Relaxed structures from a DFT study of Si at the coincidence interface of Ru(0001) with β-Si3N4(0001)

They can include metastable forms and reference structures, such as a clean host or a free molecule. Learned potentials proposed many of the starting structures, and made any amorphous part.

A periodic cell (N96Ru149Si73), relaxed in r2SCAN with the first 67 atoms held:
318
Lattice="13.5215 0 0 -6.7608 11.71 0 0 0 24.551" pbc="T T T"
Ru 2.24 0.791 0.638
Ru 4.955 5.45 0.638
Ru -3.128 5.488 0.618
Ru -0.438 5.472 0.638
Ru 6.314 7.772 0.618
Ru -3.189 10.163 0.618
Ru 4.944 0.763 0.735
Ru -0.457 0.888 0.662
Ru -1.814 3.144 0.735
Ru 6.22 3.066 0.662
Ru 9.002 3.11 0.68
Ru 7.588 5.405 0.707
Ru -1.715 7.775 0.707
Ru 0.995 7.759 0.662
Ru 3.627 7.806 0.735
Ru -0.434 10.147 0.68
Ru -5.877 10.243 0.707
Ru 4.95 10.166 0.68
Ru 7.614 0.785 0.839
Ru 10.392 0.82 0.839
Ru 3.578 3.05 0.823
Ru 0.849 3.183 0.823
Ru 2.329 5.48 0.823
Ru -4.508 7.808 0.788
Ru 2.273 10.108 0.839
N 11.282 1.07 21.818
N 2.063 1.39 21.819
N 6.953 1.432 21.818
N 4.525 4.998 21.819
N 0.169 5.326 21.819
N 8.827 5.316 21.804
N -2.257 8.893 21.804
N 2.044 9.211 21.818
N 6.948 9.215 21.804
Si 9.543 3.704 21.879
Si -1.563 5.524 21.944
Si 5.563 6.399 21.944
Si 5.194 9.401 21.879
Si -1.219 10.318 21.879
Si -4.003 11.5 21.944
N 4.497 0.027 22.009
Si 5.221 1.648 21.953
Si -1.186 2.462 21.953
N -2.228 3.9 22.009
Si 2.723 7.603 21.953
N 4.488 7.787 22.009
N 9.013 0.001 23.216
Si 10.805 0.17 23.215
Si 7.971 1.469 23.215
N 8.974 2.833 23.203
N 2.252 3.904 23.213
Si 8.375 6.158 23.232
N -4.508 7.808 23.184
Si -2.761 8.08 23.232
Si 7.904 9.185 23.232
Si 1.502 10.075 23.215
N -0.181 10.261 23.203
N 4.724 10.329 23.203
Si 1.597 2.174 23.281
Si 4.079 4.202 23.281
Si 1.082 5.337 23.281
N -0.166 2.264 23.372
N 4.882 2.631 23.372
N -2.109 6.414 23.38
N 6.606 6.427 23.38
N 2.041 6.818 23.372
N -4.501 10.583 23.38
Ru 10.341 3.921 2.735
Ru 4.982 8.602 2.736
Ru -1.807 10.897 2.737
Ru 0.912 1.539 2.779
Ru 3.591 1.504 2.803
Ru 6.285 1.565 2.784
Ru 11.734 1.575 2.786
Ru -0.496 3.937 2.808
Ru 2.249 3.904 2.819
Ru 4.963 3.925 2.775
Ru 7.647 3.886 2.769
Ru -1.83 6.233 2.846
Ru 0.874 6.243 2.779
Ru 9.012 6.202 2.756
Ru 3.652 6.264 2.808
Ru 6.306 6.271 2.836
Ru -3.119 8.606 2.759
Ru -0.435 8.585 2.765
Ru 2.255 8.565 2.786
Ru 7.623 8.612 2.755
Ru -4.492 10.913 2.844
Ru 6.3 10.945 2.764
Ru 8.992 1.577 2.859
Ru 0.891 10.899 2.862
Ru 3.631 10.937 2.862
Ru 2.242 0.771 4.91
Ru 4.949 0.761 4.929
Ru 7.639 0.772 4.93
Ru 10.368 0.785 4.929
Ru 13.062 0.777 4.926
Ru 0.88 3.111 4.924
Ru 3.601 3.107 4.92
Ru 6.296 3.115 4.915
Ru 9.01 3.135 4.912
Ru 11.704 3.117 4.931
Ru -0.46 5.465 4.914
Ru 2.244 5.475 4.926
Ru 4.951 5.46 4.908
Ru 7.657 5.453 4.894
Ru 10.351 5.45 4.926
Ru -1.807 7.811 4.909
Ru 0.895 7.802 4.93
Ru 3.602 7.814 4.936
Ru 6.296 7.821 4.917
Ru 9.006 7.806 4.901
Ru -3.151 10.139 4.924
Ru -0.478 10.134 4.925
Ru 2.255 10.132 4.934
Ru 4.968 10.131 4.924
Ru 7.644 10.142 4.909
Ru 2.24 3.898 7.044
Ru 7.661 3.888 7.045
Ru 6.287 6.245 7.049
Ru 9.024 6.256 7.017
Ru 9.009 1.538 7.063
Ru 11.728 1.539 7.091
Ru 0.89 1.558 7.094
Ru 3.597 1.573 7.093
Ru 6.301 1.552 7.057
Ru -0.447 3.882 7.096
Ru 4.92 3.907 7.054
Ru 10.375 3.892 7.05
Ru -1.819 6.242 7.092
Ru 0.896 6.241 7.092
Ru 3.578 6.236 7.094
Ru -3.183 8.573 7.05
Ru -0.463 8.588 7.073
Ru 2.224 8.573 7.093
Ru 4.933 8.585 7.073
Ru 7.668 8.564 7.062
Ru -4.523 10.919 7.087
Ru -1.808 10.933 7.072
Ru 0.885 10.928 7.087
Ru 3.597 10.917 7.091
Ru 6.292 10.917 7.075
Ru 6.277 3.142 9.13
Ru 9.023 3.092 9.143
Ru 7.708 5.45 9.075
Ru 6.307 7.796 9.146
Ru 2.24 0.794 9.168
Ru 4.953 0.842 9.204
Ru 7.65 0.789 9.213
Ru 10.362 0.76 9.215
Ru -1.767 3.076 9.214
Ru -0.443 5.448 9.163
Ru 4.926 5.438 9.157
Ru 10.313 5.44 9.178
Ru 0.847 7.798 9.249
Ru 3.532 7.772 9.217
Ru -1.842 7.853 9.163
Ru -3.168 10.119 9.157
Ru -0.457 10.147 9.216
Ru 2.221 10.138 9.219
Ru 4.934 10.141 9.219
Ru 7.61 10.083 9.162
Ru 13.082 0.737 9.253
Ru 0.891 3.086 9.264
Ru 3.62 3.135 9.255
Ru 2.213 5.478 9.265
Ru 8.998 7.77 9.252
Si 7.625 3.912 11.047
Ru 6.367 6.237 11.105
Ru -1.861 6.256 11.112
Ru -4.53 10.87 11.12
Ru 9.034 1.509 11.249
Ru 4.907 8.447 11.227
Ru -1.883 11.039 11.214
Ru 11.708 1.409 11.291
Ru 6.434 1.694 11.278
Ru 2.264 3.9 11.257
Ru 10.453 3.874 11.264
Ru -3.136 8.622 11.318
Ru -0.568 8.551 11.34
Ru 2.119 8.646 11.29
Ru 7.587 8.575 11.326
Ru 6.378 10.849 11.337
Ru 3.514 10.936 11.269
Ru 0.912 10.985 11.276
Ru 0.967 1.503 11.362
Ru 3.555 1.654 11.377
Ru -0.387 3.888 11.351
Ru 4.953 3.983 11.367
Ru 8.956 6.087 11.354
Ru 0.81 6.209 11.35
Ru 3.535 6.166 11.389
N 2.122 1.408 13.219
N 4.53 5.049 13.223
N 0.188 5.328 13.226
N -2.125 8.778 13.221
N 7.027 9.384 13.231
N 11.353 1.209 13.329
N 6.856 1.38 13.315
Si 5.144 1.562 13.32
Si -1.164 2.597 13.33
Si -1.541 5.614 13.293
Si 5.673 6.392 13.29
Si 2.898 7.568 13.335
N 2.192 9.136 13.323
Si 5.316 9.54 13.313
Si -1.123 10.177 13.305
Si -4.024 11.469 13.281
Si 9.459 3.826 13.386
N -2.3 3.984 13.372
N 8.853 5.394 13.352
N 4.666 7.887 13.362
N -2.228 11.577 13.35
N 2.281 3.92 14.523
N 9.041 0.019 14.555
Si 10.791 0.265 14.632
Si 7.949 1.413 14.623
Si 1.6 2.311 14.624
Si 4.017 4.129 14.616
Si 1.232 5.321 14.623
N -4.475 7.867 14.623
Si -2.722 7.997 14.647
Si 1.624 10.083 14.629
N -0.144 2.527 14.732
N 4.7 2.505 14.715
N 8.962 2.863 14.714
Si 8.34 6.262 14.697
N 2.296 6.719 14.729
Si 8.018 9.282 14.652
N -0.133 10.236 14.708
N 4.763 10.373 14.709
N -4.495 10.685 14.747
N -2.004 6.42 14.754
N 6.598 6.396 14.755
N 4.543 0.019 16.11
N 11.291 1.07 16.117
N 6.998 1.444 16.109
N 2.051 1.451 16.103
Si 5.247 1.639 16.137
Si -1.184 2.489 16.145
Si 9.517 3.736 16.142
N -2.237 3.912 16.119
N 4.536 4.951 16.097
N 0.251 5.351 16.098
N 8.811 5.355 16.139
Si -1.509 5.528 16.148
Si 5.565 6.393 16.146
Si 2.767 7.629 16.148
N 4.524 7.827 16.116
N -2.22 8.866 16.1
N 2.063 9.245 16.118
N 7.001 9.272 16.096
Si 5.243 9.448 16.121
Si -1.178 10.29 16.119
Si -3.978 11.552 16.148
N 9.03 0.013 17.532
Si 10.787 0.206 17.539
Si 7.983 1.436 17.54
Si 1.556 2.302 17.543
N 2.272 3.916 17.525
Si 4.028 4.104 17.536
Si 1.228 5.342 17.541
N -4.493 7.824 17.537
Si -2.734 8.009 17.532
Si 7.989 9.253 17.534
Si 1.56 10.104 17.542
N -0.204 2.471 17.586
N 4.759 2.496 17.577
N 9.011 2.877 17.564
Si 8.311 6.209 17.559
N -1.997 6.397 17.581
N 6.547 6.377 17.59
N 2.255 6.779 17.583
N -0.202 10.277 17.559
N 4.755 10.304 17.556
N -4.501 10.694 17.577
N 4.515 0.011 19.029
N 11.297 1.044 18.984
N 2.028 1.432 18.986
N 6.991 1.458 18.979
Si 5.231 1.629 19.023
Si -1.198 2.485 19.028
Si 9.523 3.723 19
N -2.241 3.914 19.033
N 4.53 4.947 18.985
N 8.786 5.333 18.987
N 0.233 5.356 18.982
Si -1.527 5.529 19.023
Si 5.555 6.388 19.027
Si 2.756 7.624 19.03
N 4.514 7.813 19.033
N -2.228 8.852 18.972
N 2.023 9.232 18.984
N 6.992 9.266 18.968
Si 5.229 9.43 18.99
Si -1.202 10.295 18.991
Si -4.001 11.532 19.025
N 9.018 0.004 20.44
Si 10.781 0.185 20.407
Si 7.979 1.44 20.409
Si 1.543 2.291 20.42
N 9.023 2.868 20.422
N 2.257 3.908 20.443
Si 4.015 4.098 20.416
Si 1.213 5.335 20.42
Si 8.299 6.202 20.407
N -4.504 7.813 20.423
Si -2.748 7.997 20.396
Si 7.979 9.24 20.399
Si 1.532 10.098 20.41
N -0.226 10.287 20.424
N 4.737 10.279 20.42
N -0.212 2.467 20.474
N 4.741 2.49 20.469
N -2.024 6.387 20.467
N 6.543 6.381 20.472
N 2.243 6.767 20.47
N -4.508 10.671 20.466

A periodic cell (N96Ru149Si73), relaxed in r2SCAN with the first 67 atoms held:
318
Lattice="13.5215 0 0 -6.7608 11.71 0 0 0 24.551" pbc="T T T"
Ru 2.24 0.791 0.638
Ru 4.955 5.45 0.638
Ru -3.128 5.488 0.618
Ru -0.438 5.472 0.638
Ru 6.314 7.772 0.618
Ru -3.189 10.163 0.618
Ru 4.944 0.763 0.735
Ru -0.457 0.888 0.662
Ru -1.814 3.144 0.735
Ru 6.22 3.066 0.662
Ru 9.002 3.11 0.68
Ru 7.588 5.405 0.707
Ru -1.715 7.775 0.707
Ru 0.995 7.759 0.662
Ru 3.627 7.806 0.735
Ru -0.434 10.147 0.68
Ru -5.877 10.243 0.707
Ru 4.95 10.166 0.68
Ru 7.614 0.785 0.839
Ru 10.392 0.82 0.839
Ru 3.578 3.05 0.823
Ru 0.849 3.183 0.823
Ru 2.329 5.48 0.823
Ru -4.508 7.808 0.788
Ru 2.273 10.108 0.839
N 11.282 1.07 21.818
N 2.063 1.39 21.819
N 6.953 1.432 21.818
N 4.525 4.998 21.819
N 0.169 5.326 21.819
N 8.827 5.316 21.804
N -2.257 8.893 21.804
N 2.044 9.211 21.818
N 6.948 9.215 21.804
Si 9.543 3.704 21.879
Si -1.563 5.524 21.944
Si 5.563 6.399 21.944
Si 5.194 9.401 21.879
Si -1.219 10.318 21.879
Si -4.003 11.5 21.944
N 4.497 0.027 22.009
Si 5.221 1.648 21.953
Si -1.186 2.462 21.953
N -2.228 3.9 22.009
Si 2.723 7.603 21.953
N 4.488 7.787 22.009
N 9.013 0.001 23.216
Si 10.805 0.17 23.215
Si 7.971 1.469 23.215
N 8.974 2.833 23.203
N 2.252 3.904 23.213
Si 8.375 6.158 23.232
N -4.508 7.808 23.184
Si -2.761 8.08 23.232
Si 7.904 9.185 23.232
Si 1.502 10.075 23.215
N -0.181 10.261 23.203
N 4.724 10.329 23.203
Si 1.597 2.174 23.281
Si 4.079 4.202 23.281
Si 1.082 5.337 23.281
N -0.166 2.264 23.372
N 4.882 2.631 23.372
N -2.109 6.414 23.38
N 6.606 6.427 23.38
N 2.041 6.818 23.372
N -4.501 10.583 23.38
Ru 10.341 3.925 2.736
Ru 4.985 8.603 2.734
Ru -1.806 10.903 2.736
Ru 0.914 1.544 2.78
Ru 3.595 1.512 2.808
Ru 6.289 1.573 2.788
Ru 11.737 1.584 2.785
Ru -0.493 3.943 2.809
Ru 2.253 3.908 2.821
Ru 4.967 3.929 2.78
Ru 7.649 3.894 2.762
Ru -1.827 6.24 2.845
Ru 0.878 6.249 2.781
Ru 9.012 6.207 2.758
Ru 3.656 6.268 2.809
Ru 6.312 6.274 2.842
Ru -3.117 8.611 2.758
Ru -0.433 8.59 2.761
Ru 2.256 8.567 2.784
Ru 7.626 8.616 2.756
Ru -4.488 10.92 2.845
Ru 6.302 10.952 2.76
Ru 8.992 1.587 2.86
Ru 0.892 10.907 2.859
Ru 3.631 10.943 2.868
Ru -0.456 0.79 4.929
Ru 2.248 0.783 4.912
Ru 4.957 0.778 4.936
Ru 7.641 0.786 4.934
Ru 10.368 0.802 4.926
Ru 0.886 3.124 4.928
Ru 3.614 3.121 4.929
Ru 6.306 3.127 4.927
Ru 11.706 3.132 4.933
Ru 9.013 3.156 4.92
Ru -0.454 5.475 4.911
Ru 2.25 5.486 4.929
Ru 4.96 5.471 4.912
Ru 7.664 5.465 4.906
Ru 10.354 5.46 4.925
Ru -4.51 7.814 4.907
Ru -1.801 7.823 4.906
Ru 0.896 7.809 4.926
Ru 3.608 7.822 4.935
Ru 6.304 7.822 4.917
Ru -0.477 10.145 4.922
Ru 2.257 10.141 4.928
Ru 4.973 10.141 4.916
Ru -3.146 10.151 4.924
Ru 7.653 10.154 4.907
Ru 2.253 3.915 7.049
Ru 9.017 6.272 7.049
Ru 6.311 10.947 7.049
Ru 0.892 1.576 7.098
Ru 3.604 1.592 7.097
Ru 6.311 1.592 7.094
Ru 8.999 1.584 7.061
Ru 11.746 1.568 7.069
Ru -0.439 3.901 7.099
Ru 4.949 3.911 7.09
Ru 7.668 3.917 7.065
Ru 10.373 3.899 7.079
Ru -1.801 6.266 7.086
Ru 0.906 6.257 7.097
Ru 3.584 6.255 7.098
Ru 6.316 6.254 7.083
Ru -3.172 8.595 7.051
Ru -0.451 8.606 7.077
Ru 2.239 8.576 7.063
Ru 4.936 8.588 7.055
Ru 7.673 8.586 7.052
Ru -4.513 10.936 7.086
Ru 3.602 10.937 7.082
Ru -1.796 10.95 7.074
Ru 0.879 10.953 7.059
Ru 10.361 0.804 9.136
Ru 6.307 7.835 9.147
Ru 2.22 10.158 9.144
Ru 2.243 0.814 9.164
Ru 7.658 0.806 9.206
Ru 4.953 0.863 9.212
Ru -1.75 3.082 9.219
Ru 9.016 3.123 9.205
Ru 6.321 3.175 9.241
Ru -0.43 5.47 9.168
Ru 4.937 5.464 9.162
Ru 7.718 5.47 9.159
Ru 10.35 5.481 9.155
Ru -4.512 7.818 9.239
Ru 3.534 7.805 9.226
Ru -1.826 7.879 9.16
Ru -3.151 10.15 9.159
Ru 7.616 10.111 9.156
Ru -0.437 10.169 9.218
Ru 4.962 10.155 9.158
Ru 13.073 0.754 9.261
Ru 0.897 3.101 9.27
Ru 3.632 3.148 9.266
Ru 2.221 5.494 9.271
Ru 0.869 7.824 9.264
Ru -1.841 6.288 11.119
Ru 6.35 6.292 11.111
Ru -4.529 10.888 11.114
Si 3.589 10.901 11.063
Ru 10.5 3.917 11.225
Ru -1.85 11.043 11.22
Ru 11.65 1.349 11.315
Ru 9.017 1.541 11.255
Ru 6.412 1.655 11.282
Ru 2.256 3.913 11.263
Ru 7.71 3.986 11.309
Ru 9.033 6.193 11.314
Ru 4.892 8.515 11.251
Ru -3.116 8.648 11.313
Ru -0.55 8.565 11.344
Ru 7.6 8.601 11.312
Ru 2.15 8.725 11.301
Ru 6.393 10.873 11.331
Ru 0.95 11.029 11.281
Ru 0.965 1.507 11.366
Ru 3.559 1.669 11.396
Ru -0.348 3.9 11.385
Ru 4.966 3.998 11.352
Ru 0.829 6.235 11.368
Ru 3.552 6.187 11.366
N 2.111 1.377 13.226
N 4.52 5.002 13.225
N 0.163 5.289 13.226
N 8.682 5.272 13.23
N -2.15 8.757 13.231
N 7.035 9.337 13.248
N 11.344 1.205 13.346
N 6.823 1.361 13.312
Si 5.11 1.532 13.333
Si -1.187 2.599 13.322
Si 9.394 3.708 13.312
Si -1.571 5.58 13.286
Si 5.633 6.355 13.285
Si 2.844 7.527 13.333
Si -1.15 10.152 13.318
Si -4.042 11.434 13.287
N 11.158 3.966 13.358
N 4.624 7.848 13.37
N 2.1 9.058 13.352
Si 5.34 9.465 13.352
N -2.248 11.55 13.363
N 2.263 3.888 14.524
N 2.261 11.689 14.539
Si 10.774 0.237 14.626
Si 7.926 1.372 14.621
Si 1.579 2.282 14.623
Si 3.998 4.099 14.622
Si 1.209 5.282 14.628
Si 8.288 6.189 14.642
N -4.494 7.788 14.592
Si -2.742 7.957 14.645
Si 1.596 10.045 14.634
N -0.162 2.513 14.728
N 4.678 2.477 14.727
N 8.943 2.813 14.707
N -2.033 6.379 14.75
N 6.563 6.367 14.746
N 2.281 6.67 14.739
Si 8.017 9.226 14.66
N -0.157 10.222 14.717
N 4.749 10.339 14.7
N -4.501 10.636 14.754
N 11.276 1.039 16.113
N 2.029 1.42 16.102
N 6.98 1.412 16.111
Si 5.23 1.612 16.145
Si -1.199 2.46 16.14
Si 9.503 3.697 16.119
N 11.268 3.88 16.111
N 4.518 4.926 16.098
N 0.231 5.325 16.103
N 8.787 5.315 16.095
Si -1.529 5.495 16.148
Si 5.543 6.368 16.145
Si 2.749 7.6 16.147
N 4.507 7.803 16.117
N -2.239 8.835 16.095
N 2.044 9.216 16.123
N 6.99 9.236 16.1
Si 5.229 9.422 16.126
Si -1.199 10.266 16.123
N -2.238 11.703 16.119
Si -3.996 11.522 16.151
Si 10.775 0.186 17.539
Si 7.972 1.416 17.538
Si 1.542 2.28 17.54
N 2.258 3.895 17.524
Si 4.015 4.084 17.54
Si 1.215 5.321 17.543
Si 8.301 6.182 17.53
N -4.503 7.798 17.524
Si -2.745 7.984 17.531
Si 7.978 9.228 17.538
Si 1.546 10.082 17.542
N 2.257 11.701 17.529
N -0.217 2.449 17.581
N 4.747 2.476 17.582
N 9.001 2.856 17.556
N -2.012 6.372 17.579
N 6.538 6.353 17.579
N 2.243 6.758 17.587
N -0.216 10.255 17.559
N 4.747 10.284 17.556
N -4.514 10.67 17.584
N 11.288 1.03 18.98
N 2.019 1.418 18.986
N 6.984 1.445 18.981
Si 5.223 1.615 19.028
Si -1.206 2.47 19.025
Si 9.515 3.709 18.99
N -2.249 3.899 19.029
N 4.523 4.935 18.983
N 0.224 5.343 18.985
N 8.778 5.319 18.97
Si -1.536 5.514 19.025
Si 5.551 6.373 19.023
Si 2.749 7.61 19.03
N 4.508 7.799 19.031
N -2.237 8.836 18.968
N 2.016 9.219 18.986
N 6.985 9.249 18.972
Si 5.222 9.415 18.993
Si -1.211 10.28 18.991
Si -4.009 11.518 19.026
N -2.254 11.708 19.032
Si 10.777 0.179 20.408
Si 7.977 1.435 20.409
Si 1.539 2.284 20.418
N 9.019 2.864 20.421
N 2.254 3.902 20.442
Si 4.012 4.092 20.419
Si 1.21 5.329 20.42
Si 8.298 6.192 20.397
N -4.507 7.805 20.419
Si -2.752 7.99 20.398
Si 7.977 9.232 20.4
Si 1.529 10.092 20.409
N -0.23 10.279 20.421
N 4.733 10.272 20.419
N 2.254 11.708 20.439
N -0.216 2.46 20.47
N 4.737 2.484 20.47
N -2.029 6.379 20.466
N 6.541 6.371 20.467
N 2.241 6.76 20.473
N -4.511 10.664 20.469

A periodic cell (N96Ru149Si73), relaxed in r2SCAN with the first 67 atoms held:
318
Lattice="13.5215 0 0 -6.7608 11.71 0 0 0 24.551" pbc="T T T"
Ru 2.24 0.791 0.638
Ru 4.955 5.45 0.638
Ru -3.128 5.488 0.618
Ru -0.438 5.472 0.638
Ru 6.314 7.772 0.618
Ru -3.189 10.163 0.618
Ru 4.944 0.763 0.735
Ru -0.457 0.888 0.662
Ru -1.814 3.144 0.735
Ru 6.22 3.066 0.662
Ru 9.002 3.11 0.68
Ru 7.588 5.405 0.707
Ru -1.715 7.775 0.707
Ru 0.995 7.759 0.662
Ru 3.627 7.806 0.735
Ru -0.434 10.147 0.68
Ru -5.877 10.243 0.707
Ru 4.95 10.166 0.68
Ru 7.614 0.785 0.839
Ru 10.392 0.82 0.839
Ru 3.578 3.05 0.823
Ru 0.849 3.183 0.823
Ru 2.329 5.48 0.823
Ru -4.508 7.808 0.788
Ru 2.273 10.108 0.839
N 11.282 1.07 21.818
N 2.063 1.39 21.819
N 6.953 1.432 21.818
N 4.525 4.998 21.819
N 0.169 5.326 21.819
N 8.827 5.316 21.804
N -2.257 8.893 21.804
N 2.044 9.211 21.818
N 6.948 9.215 21.804
Si 9.543 3.704 21.879
Si -1.563 5.524 21.944
Si 5.563 6.399 21.944
Si 5.194 9.401 21.879
Si -1.219 10.318 21.879
Si -4.003 11.5 21.944
N 4.497 0.027 22.009
Si 5.221 1.648 21.953
Si -1.186 2.462 21.953
N -2.228 3.9 22.009
Si 2.723 7.603 21.953
N 4.488 7.787 22.009
N 9.013 0.001 23.216
Si 10.805 0.17 23.215
Si 7.971 1.469 23.215
N 8.974 2.833 23.203
N 2.252 3.904 23.213
Si 8.375 6.158 23.232
N -4.508 7.808 23.184
Si -2.761 8.08 23.232
Si 7.904 9.185 23.232
Si 1.502 10.075 23.215
N -0.181 10.261 23.203
N 4.724 10.329 23.203
Si 1.597 2.174 23.281
Si 4.079 4.202 23.281
Si 1.082 5.337 23.281
N -0.166 2.264 23.372
N 4.882 2.631 23.372
N -2.109 6.414 23.38
N 6.606 6.427 23.38
N 2.041 6.818 23.372
N -4.501 10.583 23.38
Ru 10.34 3.921 2.738
Ru 4.983 8.602 2.737
Ru -1.806 10.901 2.737
Ru 0.913 1.543 2.779
Ru 3.594 1.509 2.808
Ru 6.288 1.573 2.789
Ru 11.733 1.579 2.789
Ru -0.494 3.939 2.808
Ru 2.252 3.905 2.821
Ru 4.966 3.927 2.78
Ru 7.649 3.89 2.762
Ru -1.829 6.236 2.846
Ru 0.876 6.245 2.781
Ru 9.01 6.202 2.757
Ru 3.656 6.265 2.807
Ru -3.119 8.608 2.759
Ru -0.433 8.588 2.764
Ru 2.258 8.567 2.788
Ru 7.623 8.614 2.756
Ru -4.489 10.917 2.845
Ru 6.3 10.947 2.765
Ru 8.993 1.583 2.864
Ru 6.312 6.271 2.851
Ru 0.893 10.903 2.864
Ru 3.632 10.94 2.863
Ru 2.246 0.778 4.911
Ru 4.958 0.774 4.938
Ru 7.642 0.781 4.935
Ru 10.365 0.796 4.934
Ru 13.064 0.782 4.926
Ru 0.884 3.117 4.925
Ru 3.613 3.114 4.929
Ru 6.305 3.121 4.937
Ru 9.01 3.142 4.924
Ru 11.701 3.123 4.937
Ru -0.458 5.469 4.911
Ru 2.247 5.481 4.929
Ru 4.959 5.465 4.915
Ru 7.658 5.458 4.908
Ru 10.352 5.455 4.925
Ru -1.806 7.817 4.906
Ru 0.897 7.807 4.928
Ru 3.604 7.815 4.946
Ru 6.297 7.817 4.921
Ru 9.009 7.807 4.914
Ru -3.148 10.146 4.924
Ru -0.475 10.141 4.925
Ru 2.257 10.136 4.935
Ru 4.968 10.136 4.926
Ru 7.648 10.149 4.909
Ru 2.247 3.905 7.047
Ru 9.015 6.265 7.036
Ru 7.667 8.576 7.039
Ru 11.731 1.549 7.089
Ru 0.896 1.568 7.091
Ru 3.603 1.583 7.097
Ru 6.306 1.59 7.099
Ru 9.015 1.568 7.093
Ru -0.441 3.89 7.093
Ru 4.95 3.901 7.088
Ru 7.666 3.902 7.062
Ru 10.368 3.888 7.075
Ru 0.898 6.244 7.092
Ru 3.581 6.246 7.087
Ru 6.305 6.247 7.093
Ru -1.808 6.255 7.082
Ru -3.181 8.585 7.056
Ru -0.459 8.6 7.068
Ru 2.228 8.58 7.095
Ru 4.935 8.59 7.079
Ru -4.521 10.929 7.086
Ru -1.8 10.946 7.072
Ru 0.891 10.936 7.087
Ru 3.596 10.928 7.088
Ru 6.299 10.926 7.067
Ru 13.088 0.745 9.247
Ru 2.246 0.802 9.168
Ru 7.66 0.799 9.213
Ru 10.367 0.769 9.221
Ru 4.956 0.857 9.216
Ru -1.75 3.077 9.211
Ru 9.004 3.122 9.213
Ru -0.443 5.458 9.164
Ru 4.945 5.464 9.175
Ru 7.698 5.476 9.157
Ru 10.343 5.471 9.15
Ru 0.844 7.805 9.248
Ru 3.524 7.771 9.213
Ru 6.309 7.796 9.168
Ru 9.002 7.803 9.236
Ru -1.834 7.868 9.152
Ru -3.162 10.136 9.151
Ru 2.228 10.147 9.215
Ru 7.611 10.089 9.156
Ru -0.452 10.161 9.211
Ru 4.94 10.158 9.203
Ru 0.894 3.089 9.261
Ru 3.628 3.143 9.259
Ru 6.321 3.173 9.251
Ru 2.215 5.483 9.259
Ru -1.861 6.288 11.115
Si 6.447 6.265 11.11
Ru -4.531 10.861 11.117
Ru 10.501 3.911 11.215
Ru 4.857 8.491 11.215
Ru -1.884 11.041 11.217
Ru 11.724 1.418 11.288
Ru 9.024 1.537 11.265
Ru 6.423 1.65 11.288
Ru 2.244 3.904 11.252
Ru 4.971 3.987 11.35
Ru 7.702 3.988 11.343
Ru 9.078 6.206 11.325
Ru -3.127 8.636 11.319
Ru -0.56 8.584 11.327
Ru 7.625 8.602 11.322
Ru 2.115 8.656 11.288
Ru 3.553 10.908 11.259
Ru 6.368 10.856 11.32
Ru 0.921 10.987 11.264
Ru 0.968 1.504 11.361
Ru 3.573 1.683 11.384
Ru -0.352 3.886 11.382
Ru 0.817 6.211 11.351
Ru 3.489 6.183 11.38
N 2.106 1.391 13.222
N 4.522 5.031 13.208
N 0.156 5.29 13.222
N 8.678 5.289 13.221
N -2.142 8.77 13.226
N 7.013 9.341 13.243
N 11.33 1.209 13.325
N 6.823 1.371 13.323
Si 5.114 1.546 13.33
Si -1.203 2.61 13.331
Si 9.38 3.717 13.306
Si -1.577 5.587 13.281
Si 5.621 6.378 13.275
Si 2.865 7.545 13.329
N 4.647 7.87 13.331
N 2.172 9.114 13.326
Si 5.312 9.526 13.309
Si -1.144 10.167 13.309
Si -4.047 11.449 13.28
N 11.144 3.975 13.354
N -2.25 11.562 13.355
N 9.025 -0.001 14.549
N 2.265 3.906 14.514
Si 10.777 0.252 14.624
Si 7.925 1.386 14.626
Si 1.577 2.297 14.618
Si 4.001 4.117 14.612
Si 1.208 5.3 14.618
Si 8.295 6.205 14.638
N -4.494 7.805 14.584
Si -2.741 7.971 14.64
Si 8.005 9.241 14.647
Si 1.609 10.065 14.627
N -0.167 2.524 14.726
N 4.679 2.495 14.721
N 8.938 2.829 14.708
N -2.035 6.39 14.745
N 6.566 6.38 14.722
N 2.273 6.7 14.728
N -0.148 10.226 14.707
N 4.753 10.359 14.705
N -4.507 10.649 14.746
N 4.525 0.003 16.109
N 11.277 1.054 16.113
N 2.03 1.433 16.097
N 6.979 1.423 16.113
Si 5.229 1.624 16.141
Si -1.198 2.473 16.142
Si 9.504 3.709 16.117
N 11.269 3.893 16.11
N 4.521 4.941 16.09
N 0.234 5.339 16.097
N 8.787 5.328 16.09
Si -1.527 5.507 16.143
Si 5.546 6.382 16.134
Si 2.75 7.614 16.143
N 4.508 7.814 16.103
N -2.236 8.846 16.091
N 2.048 9.23 16.116
N 6.992 9.243 16.096
Si 5.233 9.435 16.116
Si -1.194 10.275 16.117
Si -3.997 11.532 16.144
N 9.02 0 17.529
Si 10.777 0.194 17.537
Si 7.973 1.425 17.538
Si 1.544 2.289 17.538
N 2.26 3.905 17.518
Si 4.017 4.094 17.534
Si 1.217 5.331 17.538
Si 8.303 6.192 17.527
N -4.501 7.807 17.52
Si -2.743 7.994 17.528
Si 7.98 9.237 17.532
Si 1.548 10.092 17.539
N -0.215 2.46 17.582
N 4.747 2.486 17.578
N 9.001 2.866 17.554
N -2.01 6.381 17.576
N 6.539 6.362 17.57
N 2.245 6.768 17.581
N -0.214 10.263 17.555
N 4.75 10.292 17.552
N -4.513 10.68 17.578
N 4.508 0.004 19.028
N 11.29 1.036 18.98
N 2.021 1.424 18.983
N 6.984 1.452 18.98
Si 5.224 1.622 19.025
Si -1.205 2.476 19.026
Si 9.516 3.715 18.989
N -2.248 3.905 19.028
N 4.525 4.941 18.979
N 0.226 5.349 18.982
N 8.778 5.326 18.967
Si -1.534 5.52 19.022
Si 5.552 6.38 19.017
Si 2.751 7.616 19.027
N 4.51 7.805 19.026
N -2.235 8.842 18.967
N 2.017 9.225 18.982
N 6.987 9.254 18.968
Si 5.224 9.422 18.989
Si -1.209 10.286 18.989
Si -4.008 11.524 19.023
N 9.015 0.001 20.439
Si 10.778 0.181 20.407
Si 7.977 1.437 20.408
Si 1.54 2.287 20.418
N 9.019 2.867 20.419
N 2.255 3.905 20.44
Si 4.013 4.096 20.416
Si 1.21 5.332 20.418
Si 8.298 6.195 20.397
N -4.506 7.808 20.417
Si -2.751 7.993 20.396
Si 7.977 9.235 20.399
Si 1.529 10.094 20.408
N -0.23 10.282 20.42
N 4.734 10.274 20.418
N -0.215 2.463 20.471
N 4.738 2.487 20.469
N -2.028 6.382 20.465
N 6.541 6.374 20.464
N 2.242 6.763 20.47
N -4.511 10.667 20.466
